Relaxed structures from a DFT study of Fe on Ga's site at the intrinsic stacking fault on (111) in GaAs (F-43m)

They can include metastable forms, forms that only their symmetry keeps from distorting, and reference structures, such as a clean host or a free molecule. Many lattices were held, and may come from another functional. Learned potentials proposed many of the starting structures, and made any amorphous part.

A periodic cell with the fault and a point defect at one site (96 As, 1 Fe and 95 Ga atoms, net moment 5 μB), relaxed in r2SCAN:
192
Lattice="12.0318 -6.9465 0 0 13.8931 0 0 0 26.2312" pbc="T T T"
As 6.017 -3.474 2.438
As 10.029 -3.475 2.436
As 0 0 2.409
As 4.008 -0.001 2.436
As 8.022 -0.001 2.438
As 2.005 3.47 2.437
As 6.017 3.473 2.438
As 10.029 3.475 2.435
As 0.001 6.946 2.438
As 4.012 6.946 2.438
As 8.024 6.946 2.436
As 2.004 10.422 2.436
Ga 8.023 -4.632 3.255
Ga 2 -1.154 3.256
Ga 6.015 -1.158 3.254
Ga 10.028 -1.159 3.255
Ga 0.001 2.308 3.256
Ga 4.011 2.314 3.255
Ga 8.024 2.317 3.254
Ga 2.006 5.787 3.254
Ga 6.019 5.789 3.255
Ga 10.033 5.792 3.256
Ga 0.001 9.262 3.255
Ga 4.01 9.263 3.254
As 8.021 -4.63 5.711
As 2.005 -1.157 5.713
As 6.015 -1.157 5.711
As 10.026 -1.157 5.712
As -0.001 2.317 5.713
As 4.011 2.317 5.712
As 8.021 2.316 5.711
As 2.005 5.79 5.711
As 6.016 5.79 5.711
As 10.025 5.79 5.714
As 0 9.263 5.711
As 4.01 9.263 5.711
Ga 10.026 -5.787 6.53
Ga 4.011 -2.315 6.53
Ga 8.021 -2.315 6.53
Ga 2.005 1.159 6.53
Ga 6.016 1.159 6.529
Ga 10.027 1.159 6.53
Ga 0 4.634 6.53
Ga 4.011 4.632 6.53
Ga 8.02 4.631 6.53
Ga 2.005 8.106 6.53
Ga 6.016 8.106 6.53
Ga 0 11.579 6.53
As 10.025 -5.787 8.985
As 4.009 -2.313 8.985
As 8.019 -2.313 8.985
As 12.03 -2.313 8.985
As 2.004 1.16 8.985
As 6.015 1.16 8.985
As 10.024 1.16 8.985
As 4.009 4.634 8.985
As 8.019 4.633 8.985
As 12.03 4.633 8.985
As 2.004 8.106 8.985
As 6.014 8.107 8.985
Ga 6.015 -3.471 9.809
Ga 10.025 -3.471 9.809
Ga -0.001 0.002 9.808
Ga 4.009 0.003 9.809
Ga 8.02 0.002 9.809
Ga 12.03 0.003 9.809
Ga 2.004 3.476 9.809
Ga 6.014 3.476 9.809
Ga 10.025 3.475 9.809
Ga 4.009 6.949 9.81
Ga 8.02 6.949 9.809
Ga 2.004 10.422 9.809
As 12.03 -6.944 12.276
As 6.014 -3.471 12.276
As 10.024 -3.471 12.277
As 4.009 0.003 12.276
As 8.019 0.002 12.277
As 12.03 0.002 12.276
As 2.003 3.476 12.276
As 6.014 3.476 12.276
As 10.024 3.475 12.276
As 4.009 6.949 12.277
As 8.019 6.949 12.277
As 2.003 10.422 12.276
Ga 10.024 -5.787 13.103
Ga 4.008 -2.313 13.103
Ga 8.019 -2.314 13.103
Ga 12.029 -2.313 13.103
Ga 2.003 1.16 13.103
Ga 6.013 1.16 13.103
Ga 10.024 1.16 13.103
Ga 4.009 4.633 13.103
Ga 8.019 4.633 13.103
Ga 12.029 4.633 13.103
Ga 2.003 8.106 13.103
Ga 6.014 8.107 13.103
As 10.026 -5.787 15.57
As 4.01 -2.314 15.57
As 8.02 -2.314 15.571
As 2.004 1.159 15.57
As 6.015 1.16 15.57
As 10.026 1.159 15.57
As -0.001 4.633 15.57
As 4.01 4.633 15.57
As 8.02 4.633 15.57
As 2.004 8.106 15.571
As 6.015 8.106 15.571
As -0.001 11.579 15.57
Ga 6.016 -3.471 16.392
Ga 10.026 -3.472 16.391
Ga 0 0.002 16.392
Ga 4.01 0.002 16.391
Ga 8.021 0.002 16.391
Ga 2.005 3.475 16.391
Ga 6.016 3.475 16.391
Ga 10.026 3.475 16.391
Ga 0 6.948 16.392
Ga 4.01 6.948 16.391
Ga 8.021 6.948 16.391
Ga 2.005 10.422 16.391
As 6.016 -3.473 18.846
As 10.028 -3.474 18.846
As 0.001 0 18.847
As 4.011 -0.001 18.846
As 8.022 0 18.845
As 2.006 3.473 18.846
As 6.017 3.473 18.846
As 10.027 3.474 18.846
As 0.001 6.946 18.846
As 4.011 6.946 18.846
As 8.022 6.946 18.846
As 2.006 10.42 18.846
Ga 8.023 -4.631 19.663
Ga 2.006 -1.157 19.667
Ga 6.017 -1.157 19.664
Ga 10.027 -1.158 19.664
Ga 0.001 2.315 19.666
Ga 4.011 2.315 19.663
Ga 8.022 2.315 19.664
Ga 2.006 5.789 19.664
Ga 6.017 5.789 19.664
Ga 10.028 5.789 19.666
Ga 0.001 9.263 19.664
Ga 4.011 9.262 19.664
As 8.02 -4.631 22.119
As 2.005 -1.158 22.124
As 6.017 -1.159 22.12
As 10.029 -1.159 22.12
As 0.002 2.313 22.123
As 4.013 2.314 22.12
As 8.023 2.314 22.12
As 2.007 5.787 22.12
As 6.018 5.787 22.12
As 10.029 5.788 22.124
As 0.002 9.26 22.12
As 4.012 9.261 22.12
Ga 10.026 -5.788 22.944
Ga 4.011 -2.316 22.94
Ga 8.023 -2.316 22.938
Ga 2.008 1.158 22.946
Ga 6.018 1.157 22.938
Ga 10.029 1.156 22.938
Ga 0.002 4.629 22.94
Ga 4.013 4.63 22.938
Ga 8.024 4.63 22.94
Ga 2.007 8.103 22.938
Ga 6.017 8.103 22.938
Ga 0.001 11.575 22.947
As 10.049 -5.803 25.402
As 4.009 -2.315 25.395
As 8.021 -2.316 25.394
As 1.981 1.143 25.406
As 6.018 1.157 25.394
As 10.029 1.155 25.394
As 0.001 4.626 25.395
As 4.014 4.63 25.394
As 8.025 4.631 25.395
As 2.006 8.103 25.394
As 6.015 8.104 25.394
As 0.001 11.609 25.407
Fe 12.028 -6.942 26.217
Ga 6.015 -3.473 26.213
Ga 10.025 -3.48 26.21
Ga 4.007 0.004 26.21
Ga 8.023 -0.001 26.215
Ga 2.009 3.467 26.211
Ga 6.019 3.473 26.213
Ga 10.035 3.474 26.209
Ga 0.002 6.943 26.213
Ga 4.011 6.945 26.215
Ga 8.026 6.95 26.21
Ga 1.999 10.422 26.21
